Relaxed structures from a DFT study of the reaction O-H* + O-Zr(NMe2)3* → (O)2Zr(NMe2)2* + HNMe2 (later ligand exchange; following O-H* + Zr(NMe2)4 → O-Zr(NMe2)3* + HNMe2; the grafted Zr is bonded to one O and two OH of the surface) on hydroxylated α-Al2O3(0001), with 15.3 bridging OH per nm²

They can include metastable forms and reference structures, such as a clean host or a free molecule. Learned potentials proposed many of the starting structures, and made any amorphous part.

A slab (Al49C4H31N2O84Zr), relaxed in r2SCAN+rVV10 with the first 35 atoms held:
171
Lattice="12.5758 0 0 -6.2879 10.891 0 0 0 25" pbc="T T F"
Al 0.001 0 6
Al 8.085 1.556 6
Al 3.594 3.112 6
Al -0.897 4.668 6
Al 7.187 6.224 6
Al 2.696 7.78 6
Al -1.796 9.335 6
O 11.002 0.59 6.137
O 1.299 1.069 6.137
O 3.871 1.453 6.137
O 6.511 2.146 6.137
O 9.383 2.625 6.137
O -0.621 3.009 6.137
O 2.019 3.702 6.137
O 4.892 4.181 6.137
O 7.464 4.565 6.137
O -2.472 5.258 6.137
O 0.401 5.737 6.137
O 2.972 6.121 6.137
O 5.612 6.814 6.137
O -4.091 7.293 6.137
O -1.519 7.677 6.137
O 1.121 8.369 6.137
O 3.994 8.848 6.137
O 6.565 9.233 6.137
O -3.37 9.925 6.137
O -0.498 10.404 6.137
O 2.074 10.788 6.137
Al 5.39 1.038 7.002
Al 0.899 2.594 7.002
Al 8.984 4.149 7.002
Al 4.492 5.705 7.002
Al 0.001 7.261 7.002
Al -4.49 8.817 7.002
Al 3.594 10.373 7.002
Al 2.695 0.518 7.281
Al 10.779 2.073 7.28
Al 6.291 3.631 7.28
Al 1.797 5.188 7.279
Al -2.694 6.744 7.281
Al 5.391 8.299 7.283
Al 0.899 9.854 7.281
O 4.275 0.067 8.279
O 6.788 0.56 8.276
O 9.598 0.932 8.278
O -0.217 1.62 8.281
O 2.296 2.114 8.274
O 5.107 2.491 8.275
O 7.869 3.178 8.279
O 10.382 3.667 8.276
O 0.611 4.044 8.281
O 3.379 4.734 8.279
O 5.893 5.229 8.279
O 8.702 5.601 8.277
O -1.112 6.288 8.281
O 1.401 6.782 8.283
O 4.208 7.156 8.283
O 6.971 7.848 8.281
O -3.091 8.341 8.277
O -0.283 8.712 8.278
O 2.478 9.4 8.283
O 4.991 9.892 8.282
O -4.777 10.271 8.281
Al 8.086 1.554 9.15
Al 3.596 3.108 9.138
Al -0.908 4.663 9.151
Al 7.194 6.228 9.153
Al 2.698 7.784 9.165
Al -1.798 9.337 9.153
Al 6.286 10.887 9.158
Al 5.39 1.035 9.611
Al 0.89 2.587 9.602
Al 8.982 4.151 9.611
Al 4.505 5.712 9.607
Al -0.004 7.269 9.606
Al -4.492 8.823 9.618
Al 3.588 10.368 9.618
O 2.21 3.591 10.444
O 8.354 0.119 10.462
O 11.182 0.478 10.471
O 1.103 0.976 10.477
O 3.872 1.677 10.456
O 6.695 2.037 10.461
O 9.189 2.519 10.461
O -0.623 3.22 10.473
O 4.711 4.081 10.466
O 7.468 4.794 10.463
O -2.276 5.137 10.461
O 0.221 5.625 10.46
O 2.975 6.339 10.465
O 5.804 6.708 10.466
O 8.304 7.188 10.463
O -1.52 7.901 10.46
O 1.303 8.248 10.476
O 3.801 8.738 10.476
O 6.568 9.464 10.474
O -3.192 9.821 10.47
O -0.681 10.296 10.46
Al 1.801 5.182 11.285
Al 2.689 0.533 11.416
Al 10.748 2.065 11.386
Al 6.308 3.641 11.389
Al -2.686 6.729 11.382
Al 5.39 8.303 11.398
Al 0.899 9.847 11.386
Al 12.555 0.031 11.734
Al 8.041 1.574 11.723
Al 3.626 3.105 11.701
Al -0.875 4.661 11.734
Al 7.171 6.254 11.727
Al -1.826 9.366 11.721
Al 2.661 7.779 11.767
O 5.151 2.655 12.544
O 6.925 0.436 12.61
O 9.573 1.097 12.563
O 2.493 2.036 12.624
H 1.684 2.565 12.605
O 7.669 3.106 12.622
O -2.049 3.57 12.598
H 8.428 3.713 12.641
O 0.661 4.187 12.644
O 3.167 4.643 12.608
O 6.035 5.122 12.601
O 8.713 5.77 12.569
O -1.287 6.21 12.589
H -0.588 6.886 12.568
O 4.231 7.313 12.557
O 6.77 7.773 12.63
O -2.944 8.219 12.595
O -0.284 8.873 12.572
O 2.263 9.318 12.635
O 5.137 9.785 12.607
O -4.776 10.487 12.605
O -2.228 10.886 12.609
H 4.796 0.624 12.676
O -0.503 1.524 12.659
H 3.916 5.271 12.658
O 1.594 6.65 12.687
H 7.521 8.389 12.668
H 3.021 9.926 12.652
H 0.082 2.278 12.782
H 7.332 0.16 13.435
H 6.39 4.839 13.447
H 5.513 9.51 13.447
H 9.774 1.321 13.47
H 5.297 2.838 13.471
H -1.765 3.354 13.488
H 8.876 6.033 13.474
H 4.404 7.47 13.485
H -2.602 7.971 13.457
H -0.126 9.18 13.465
H -4.575 10.866 13.463
Zr 1.456 5.332 14.126
H 3.709 3.149 14.757
H -0.871 7.489 14.771
H 4.995 4.242 15.34
C 3.957 3.898 15.513
N 3.006 4.981 15.488
H -2.028 6.397 15.549
N -0.005 5.753 15.55
C -0.999 6.796 15.603
H 3.959 3.389 16.49
H -0.928 7.369 16.541
C 3.184 5.865 16.62
H 4.184 6.327 16.624
H 2.445 6.672 16.602
H 0.699 4.144 16.71
C -0.084 4.908 16.727
H -1.055 4.391 16.794
H 3.072 5.337 17.58
H 0.039 5.485 17.656
